Relaxed structures: amorphous In45Ga33Zn22 oxide

A learned potential made each cell by melting and quenching, and DFT then relaxed it at 0 K.

A cell of the glass, with its volume free (Ga14In18O57Zn9), relaxed in r2SCAN+rVV10:
98
Lattice="10.7934 0 0 0 10.7934 0 0 0 10.7934" pbc="T T T"
In 4.793 0.37 0.03
Ga 2.35 2.86 0.025
O 6.747 1.178 0.059
O 0.746 3.916 0.135
O 1.73 6.849 0.107
In 8.514 10.721 0.341
O 6.262 4.013 0.442
Zn 7.986 5.187 0.387
In 10.584 7.845 0.509
Zn 1.476 0.023 0.626
O 9.798 5.921 0.672
O 5.551 9.358 0.712
O 8.483 8.685 0.803
O 3.428 1.736 1.026
In 5.045 5.547 1.261
O 6.847 6.646 1.378
In 7.303 2.546 1.656
Ga 10.444 4.502 1.716
O 8.794 1.021 2.057
O 4.081 7.281 2.137
O 3.505 4.464 2.21
O 8.577 4.108 2.341
O 0.898 8.087 2.271
O 0.346 2.863 2.412
Ga 4.854 8.91 2.4
O 0.958 0.129 2.511
Ga 4.047 2.728 2.569
In 2.248 6.504 2.631
In 7.859 8 2.669
O 5.682 1.955 2.827
Ga 10.367 1.364 2.929
O 0.659 5.33 3.049
O 4.04 10.388 3.159
O 6.346 9.088 3.513
Ga 0.531 9.341 3.465
O 5.999 4.969 3.562
Zn 2.493 0.416 3.934
O 2.821 2.326 3.95
Zn 1.349 3.698 3.861
Ga 7.819 4.9 3.861
O 9.503 9.191 3.874
O 8.536 6.597 4.011
In 5.698 0.291 4.319
O 2.885 6.56 4.69
O 7.61 0.929 4.777
O 10.436 1.027 4.779
O 1.646 9.7 4.886
In 4.754 5.723 4.961
Ga 9.01 10.651 5.013
O 8.237 3.92 5.358
In 9.363 7.622 5.582
O 5.177 2.031 5.689
O 0.92 3.971 5.735
Zn 3.337 2.751 5.833
Zn 7.126 2.5 5.902
Zn 9.889 3.715 6.199
O 0.533 7.407 6.229
O 5.555 10.258 6.318
O 3.695 4.535 6.395
In 1.84 5.724 6.354
O 5.622 6.893 6.406
Zn 0.639 1.303 6.498
Ga 1.547 8.903 6.536
O 8.882 9.496 6.46
O 2.552 1.242 6.757
O 8.655 6.359 7.03
Zn 4.873 8.579 6.983
Ga 5.104 1.305 7.431
O 10.08 2.254 7.46
O 0.699 10.226 7.637
In 7.247 10.198 7.609
O 7.016 1.56 7.679
Ga 6.895 6.428 7.744
O 3.035 8.838 7.653
O 6.343 4.668 8.041
O 2.557 6.169 8.311
O 6.497 8.34 8.368
In 4.31 4.747 8.46
In 2.588 0.151 8.552
O 0.032 4.98 8.587
O 4.678 2.625 8.739
Ga 9.555 6.32 8.671
O 4.712 0.013 8.756
Ga 10.258 9.669 8.88
O 10.458 7.853 9.119
O 8.632 10.451 9.097
In 6.761 2.941 9.338
In 10.414 2.915 9.354
O 7.893 6.332 9.505
In 3.167 7.847 9.693
O 1.424 1.535 9.835
Ga 1.503 5.378 9.781
O 3.086 4.352 10.1
O 4.84 6.634 10.05
O 8.631 3.186 10.323
In 6.649 7.87 10.431
O 2.852 9.853 10.427
O 10.648 10.014 10.719

A cell of the glass, with its volume free (Ga13In19O57Zn9), relaxed in r2SCAN+rVV10:
98
Lattice="10.8219 0 0 0 10.8219 0 0 0 10.8219" pbc="T T T"
O 0.827 2.034 0.078
O 3.258 6.989 0.155
O 4.497 1.483 0.275
Ga 2.313 5.352 0.264
In 5.595 7.855 0.322
In 10.082 3.305 0.389
O 7.126 9.375 0.586
Ga 7.397 5.557 0.759
O 9.187 5.166 0.895
O 7.107 1.185 0.998
O 6.258 4.191 1.226
O 9.732 8.223 1.192
O 2.831 3.952 1.484
In 5.364 10.602 1.488
O 1.144 6.199 1.744
Ga 10.169 6.524 1.706
Zn 2.928 7.903 1.855
O 7.315 6.931 2.005
O 4.877 8.46 2.203
O 9.506 2.513 2.351
In 4.7 4.492 2.562
In 8.209 8.985 2.59
O 1.714 9.097 2.556
O 1.435 1.191 2.773
Zn 7.795 1.64 2.764
O 4.159 0.234 3.114
O 3.505 6.202 3.13
O 6.933 10.594 3.125
Zn 2.213 2.834 3.165
Zn 10.469 0.915 3.331
Ga 2.413 10.595 3.371
Ga 1.718 5.843 3.476
O 9.636 6.556 3.472
O 9.782 9.955 3.674
O 4.046 3.027 3.79
Ga 7.795 6.142 3.755
Zn 9.91 3.685 3.874
O 6.061 5.461 3.882
In 5.199 7.392 3.946
O 1.033 4.227 4.057
Zn 0.535 8.884 4.171
O 6.862 2.247 4.358
O 7.354 7.917 4.43
In 5.568 0.536 4.542
O 1.229 7.085 4.783
O 8.535 4.722 4.863
O 10.353 2.131 5.011
O 1.982 10.05 5.101
Zn 10.183 6.356 5.368
Ga 7.176 3.638 5.536
O 4.145 7.745 5.629
O 2.348 2.079 5.845
In 4.107 3.238 5.814
O 6.049 9.825 5.964
Ga 7.809 8.822 6.061
O 9.601 8.055 6.193
O 4.849 1.332 6.413
In 0.932 3.416 6.351
O 5.746 4.39 6.418
In 2.524 6.691 6.435
In 9.771 1.078 6.626
O 0.278 5.315 6.702
In 2.629 0.261 6.786
O 2.992 4.709 6.843
O 8.403 10.438 6.899
O 7.935 2.512 6.968
Ga 5.062 8.458 7.083
In 6.66 0.729 7.258
O 6.844 7.939 7.435
O 0.433 10.442 7.44
Ga 10.665 8.701 7.555
O 3.837 9.69 7.881
O 10.772 2.338 7.953
O 1.333 7.561 7.953
O 4.166 7.077 8.199
In 4.714 5.058 8.304
O 8.744 5.29 8.378
Ga 8.015 3.629 8.487
In 10.737 5.857 8.652
Zn 7.847 6.973 8.689
O 2.703 1.153 8.855
O 6.186 3.731 8.937
O 9.735 7.861 9.049
O 6.419 0.577 9.267
In 0.609 0.731 9.314
Zn 4.375 0.213 9.411
In 2.846 8.403 9.396
O 3.416 4.396 9.792
O 8.455 2.751 10.041
O 6.614 6.413 10.12
O 1.181 9.52 10.06
O 9.524 10.644 10.088
O 0.666 4.899 10.265
Ga 7.765 0.051 10.474
Ga 10.301 8.994 10.494
In 2.799 2.563 10.571
In 6.223 2.631 10.646
O 4.376 9.474 10.599

A cell of the glass, with its volume free (Ga14In18O57Zn9), relaxed in r2SCAN+rVV10:
98
Lattice="10.7942 0 0 0 10.7942 0 0 0 10.7942" pbc="T T T"
O 0.626 5.045 0.147
Ga 6.634 4.185 0.32
In 1.744 3.259 0.4
O 8.884 8.196 0.494
Ga 0.691 0.178 0.618
Zn 9.188 2.218 0.645
O 5.881 6.813 1.021
O 3.006 7.448 0.974
O 9.304 0.314 1.084
In 9.691 5.263 1.311
O 3.171 4.55 1.425
O 5.903 9.925 1.42
Zn 1.837 6.044 1.601
O 1.275 1.685 1.896
O 0.546 9.49 1.897
In 4.59 8.425 2.026
O 6.298 4.345 2.122
O 4.306 1.772 2.21
O 9.32 3.396 2.239
O 7.295 1.522 2.53
O 0.215 6.404 2.496
O 8.387 6.427 2.465
In 9.627 8.159 2.494
Ga 5.691 0.586 2.58
O 3.214 9.749 2.737
Ga 8.605 0.258 2.828
Ga 6.626 6.206 2.801
In 4.394 3.7 2.979
In 2.683 0.884 3.216
Zn 0.019 2.494 3.332
Ga 1.614 9.002 3.429
O 5.546 7.504 3.639
O 8.271 9.422 3.574
In 7.639 3.296 3.7
O 2.394 7.333 3.904
O 9.87 0.914 3.977
O 0.891 3.894 4.321
O 5.609 10.773 4.334
O 10.773 8.297 4.35
O 6.984 5.298 4.508
O 5.735 2.854 4.6
O 3.911 4.928 4.551
In 0.701 6.213 4.584
O 1.512 10.546 4.626
Zn 6.458 9.068 4.801
O 2.982 1.888 5.045
In 4.003 7.031 5.124
In 10.162 10.033 5.267
O 8.742 2.851 5.451
O 9.713 5.671 5.498
Zn 2.599 3.831 5.644
Ga 8.027 6.154 5.849
In 4.825 1.222 5.885
In 5.609 4.426 6.046
O 7.476 7.893 6.058
O 4.737 8.801 6.056
In 10.531 3.845 6.151
Ga 1.856 0.701 6.298
O 1.54 5.401 6.439
Ga 8.235 1.451 6.511
O 8.482 10.398 6.51
O 0.838 2.186 6.892
O 4.64 6.093 6.897
O 0.571 10.284 7.021
O 6.468 1.575 7.069
O 4.153 3.286 7.058
O 7.354 4.982 7.187
O 3.355 0.458 7.399
Ga 8.157 8.775 7.612
In 5.224 7.835 7.78
O 9.761 7.994 7.925
O 8.819 2.102 8.199
O 10.427 4.383 8.26
Ga 0.33 9.102 8.381
In 1.054 5.903 8.477
Zn 0.009 1.994 8.585
Ga 3.883 3.868 8.743
In 8.443 4.216 8.726
O 7.034 7.748 8.756
O 1.574 7.863 8.908
In 6.898 1.32 9.072
Ga 3.366 0.784 9.237
O 2.887 5.313 9.261
O 7.616 10.176 9.37
O 2.916 2.545 9.619
O 5.114 0.591 9.727
O 4.495 8.244 9.705
O 5.345 4.483 9.843
O 10.63 10.182 9.816
Zn 2.605 8.714 10.304
Zn 5.787 9.645 10.279
O 7.571 2.739 10.443
O 0.123 2.013 10.467
Ga 8.99 9.828 10.538
O 2.363 10.612 10.472
O 8.112 5.279 10.557
In 4.218 6.16 10.623
Zn 7.428 7.185 10.562

A cell of the glass, with its volume free (Ga13In19O57Zn9), relaxed in r2SCAN+rVV10:
98
Lattice="10.8483 0 0 0 10.8483 0 0 0 10.8483" pbc="T T T"
O 4.43 6.6 0.073
Zn 9.426 7.324 0.126
O 3.245 9.501 0.084
In 2.92 3.242 0.423
Ga 5.845 5.463 0.368
O 5.887 9.018 0.379
O 0.63 7.923 0.498
Ga 4.626 10.678 0.502
O 7.771 3.014 0.602
O 10.007 5.476 0.595
In 1.666 10.782 0.778
In 7.631 10.017 1.008
O 3.405 1.258 1.065
In 9.424 1.808 1.255
In 1.374 5.989 1.506
In 4.061 8.134 1.498
O 8.8 8.365 1.608
O 1.52 3.88 1.771
O 0.404 1.153 1.957
O 6.672 5.148 2.009
O 8.057 0.62 2.42
Zn 7.036 3.184 2.413
O 4.902 10.25 2.391
In 9.239 5.429 2.528
In 10.74 8.611 2.48
O 2.941 6.826 2.612
O 1.782 9.612 2.604
O 9.086 3.349 2.902
Zn 4.474 1.218 2.98
O 5.567 7.742 2.984
O 0.041 6.568 3.074
In 1.346 2.388 3.322
O 3.344 2.655 3.494
Ga 6.262 6.157 3.505
O 6.007 2.262 3.654
O 8.073 6.319 4.062
Ga 5.22 9.209 4.142
Ga 2.17 10.137 4.332
In 7.356 0.817 4.399
O 10.02 9.061 4.397
Zn 3.056 7.053 4.537
Zn 8.231 8.362 4.537
O 6.901 9.693 4.588
Ga 9.597 2.928 4.671
O 3.975 10.672 4.717
O 0.441 3.485 4.788
O 1.148 0.657 4.913
In 3.924 3.976 4.912
O 5.494 5.316 4.92
O 9.244 1.206 5.235
O 2.527 5.416 5.328
O 2.043 8.61 5.364
O 4.574 8.033 5.556
O 8.423 3.875 5.657
In 0.195 7.888 5.819
Ga 8.442 5.762 5.955
Ga 10.604 0.242 6.091
Ga 4.551 0.852 6.184
Zn 0.94 4.766 6.18
O 10.276 6.067 6.23
O 6.394 1.161 6.29
O 7.775 7.556 6.325
O 3.763 2.502 6.403
In 5.638 6.566 6.721
O 10.352 9.462 7.108
Zn 3.627 8.886 7.212
O 7.174 5.268 7.349
In 7.963 3.023 7.492
O 0.235 1.2 7.606
Zn 8.671 8.589 7.719
O 4.465 10.605 7.667
O 4.231 5.262 7.754
O 1.162 4.097 7.963
O 2.1 7.831 8.098
O 8.473 1.107 8.205
In 4.326 3.331 8.22
In 6.525 0.241 8.283
O 4.897 7.737 8.374
Ga 1.331 2.339 8.469
O 6.209 2.581 8.613
O 9.077 4.156 8.83
Zn 8.272 5.854 8.868
O 7.313 9.258 8.87
O 9.661 7.394 9.044
In 3.239 6.425 9.146
Ga 10.018 0.807 9.254
In 0.615 8.589 9.281
O 2.949 2.32 9.354
Ga 6.138 8.059 9.682
In 0.007 4.476 9.76
O 0.677 10.545 9.804
O 0.132 2.349 10.054
O 7.065 6.493 10.233
O 1.976 5.233 10.38
O 6.022 0.685 10.5
Ga 6.375 2.492 10.46
O 9.059 0.234 10.764
O 5.021 3.794 10.82

A cell of the glass, with its volume free (Ga14In18O57Zn9), relaxed in r2SCAN+rVV10:
98
Lattice="10.701 0 0 0 10.701 0 0 0 10.701" pbc="T T T"
Zn 3.845 0.871 0.015
O 5.678 1.761 0.017
Ga 4.888 8.859 0.183
O 6.53 9.627 0.244
In 2.767 3.536 0.322
O 7.483 6.458 0.272
Ga 7.095 0.636 0.513
O 7.457 3.805 0.542
O 2.105 1.577 0.796
O 10.046 2.815 0.839
O 8.96 8.726 0.86
O 0.96 8.198 0.951
O 3.408 9.785 0.984
Ga 5.699 3.442 1.226
O 10.091 5.836 1.27
Zn 7.257 8.098 1.505
O 10.68 0.26 1.864
O 4.156 2.687 1.928
O 2.761 4.979 1.912
O 5.291 7.977 1.927
Ga 10.35 9.162 1.9
In 8.159 5.207 2.011
In 1.212 6.372 2.081
O 7.474 1.137 2.276
Zn 1.643 1.002 2.64
In 9.451 1.944 2.619
O 5.961 4.79 2.553
In 4.473 6.207 2.903
In 3.834 9.191 2.932
O 8.013 7.018 3.136
O 2.742 7.455 3.148
O 8.757 3.763 3.394
O 4.929 0.147 3.643
O 1.201 2.677 3.594
In 3.152 3.419 3.574
O 10.35 8.805 3.764
Ga 6.691 0.629 3.895
O 0.226 5.954 3.965
O 2.375 10.453 3.984
Ga 9.546 7.138 4.188
O 9.721 1.1 4.536
O 7.374 9.745 4.516
O 3.499 5.126 4.722
O 5.159 7.264 4.732
Zn 6.948 7.833 4.68
Ga 7.831 3.562 4.935
Zn 1.24 9.205 4.926
Ga 3.751 0.557 5.049
O 6.914 1.979 5.159
O 3.734 2.331 5.324
In 0.17 2.618 5.454
In 1.58 5.825 5.519
In 9.119 10 5.518
O 7.087 5.106 5.597
O 8.634 7.552 5.764
Zn 3.872 8.172 5.927
O 2.004 7.781 5.974
In 5.137 5.349 6.076
O 9.137 3.548 6.311
O 4.135 10.037 6.358
O 1.421 1.286 6.59
O 1.405 4.024 6.586
O 0.181 9.556 6.607
O 0.026 6.217 6.996
Zn 7.508 1.865 7.141
In 8.661 5.673 7.071
O 8.911 0.449 7.344
In 2.888 2.691 7.259
O 4.499 6.97 7.326
Ga 0.41 7.942 7.604
Ga 0.131 0.598 7.728
O 5.662 1.421 7.742
O 4.335 4.24 7.668
Ga 5.107 10.41 7.901
O 6.591 9.256 8.031
O 6.949 6.13 8.261
Zn 0.446 4.448 8.361
Ga 5.92 7.611 8.404
O 7.11 3.425 8.604
O 10.653 2.336 8.749
O 9.544 8.201 8.701
O 1.845 7.56 8.786
In 3.402 6.002 8.894
Zn 8.425 9.828 8.912
Ga 5.307 2.846 8.976
O 9.396 5.054 9.085
O 3.463 2.284 9.256
O 4.047 9.956 9.346
O 0.725 10.417 9.277
O 1.923 4.796 9.621
In 8.867 3.038 9.776
Ga 6.805 5.109 9.85
O 4.8 7.293 9.898
O 8.551 0.797 10.089
In 2.082 9.106 10.094
O 5.033 4.4 10.293
In 9.51 6.962 10.349
In 0.22 1.188 10.623

A cell of the glass, with its volume free (Ga13In19O57Zn9), relaxed in r2SCAN+rVV10:
98
Lattice="10.8043 0 0 0 10.8043 0 0 0 10.8043" pbc="T T T"
In 9.121 2.946 -0.001
O 7.543 9.725 0.381
O 3.226 3.425 0.504
O 2.023 9.235 0.641
O 0.439 5.482 0.741
Ga 0.197 9.017 0.871
O 7.672 1.932 1.052
O 3.24 5.855 1.121
O 10.25 10.647 1.102
Zn 0.645 1.31 1.297
In 3.893 7.747 1.282
Ga 7.415 7.975 1.3
Zn 1.508 4.041 1.384
O 6.151 4.299 1.515
O 10.445 2.97 1.655
O 4.682 9.77 1.737
O 8.405 6.33 1.849
In 8.372 0.128 1.949
Ga 10.233 6.282 2.036
O 5.861 7.147 1.968
Zn 4.16 4.433 2.122
Ga 6.537 2.581 2.405
Zn 2.811 10.116 2.38
O 10.539 8.116 2.473
O 1.737 0.916 2.853
O 7.625 9.087 2.852
O 4.751 2.691 3.121
O 2.313 3.716 3.16
In 6.871 5.58 3.171
O 2.813 8.109 3.236
O 6.733 0.867 3.265
Zn 9.385 2.843 3.368
In 5.639 9.963 3.631
Ga 3.093 1.963 3.728
O 7.577 3.562 3.707
O 0.242 5.78 3.692
O 9.311 0.822 3.768
O 4.862 5.251 4.017
O 3.784 0.178 4.155
In 0.866 7.843 4.196
Zn 0.328 0.717 4.304
Ga 1.151 4.351 4.447
In 8.436 8.519 4.598
O 0.081 2.848 4.687
In 3.914 6.886 4.745
O 7.62 6.626 4.795
Zn 7.701 0.917 5.067
In 5.16 3.448 5.141
O 4.857 8.663 5.13
O 0.906 9.945 5.286
O 3.233 2.597 5.549
O 7.176 9.847 5.549
O 10.025 7.791 5.641
In 2.962 9.794 5.657
O 2.172 7.616 5.819
O 6.085 1.839 6.121
O 1.823 4.873 6.137
Zn 10.127 2.764 6.476
In 8.536 6.087 6.561
O 8.671 1.483 6.688
O 6.196 4.443 6.694
O 8.857 4.124 6.891
O 4.144 6.476 6.932
In 5.899 8.897 6.982
Ga 2.376 3.312 7.103
Ga 7.376 2.999 7.173
Ga 2.322 6.372 7.342
In 0.081 8.817 7.29
O 3.976 10.041 7.421
O 0.858 2.394 7.532
O 6.897 7.146 7.563
Ga 5.6 5.798 7.795
In 5.069 1.147 7.923
O 9.706 6.808 8.144
O 9.073 9.408 8.205
O 3.615 2.668 8.341
O 1.149 10.35 8.297
In 8.182 0.456 8.491
O 1.538 7.704 8.452
O 6.357 10.241 8.528
O 6.848 2.166 8.756
O 2.009 5.099 8.778
Ga 0.561 1.177 8.868
Ga 8.691 7.968 9.302
In 2.728 9.414 9.314
O 9.674 1.463 9.482
O 5.28 5.208 9.475
In 0.217 6.072 9.593
O 4.16 0.525 9.9
O 8.819 4.746 9.971
O 4.343 8.35 10.049
Ga 3.226 2.096 10.11
Zn 3.461 5.104 10.143
O 7.304 7.336 10.306
O 1.504 1.538 10.384
O 10.151 7.868 10.525
In 5.605 9.951 10.559
In 6.959 5.314 10.69
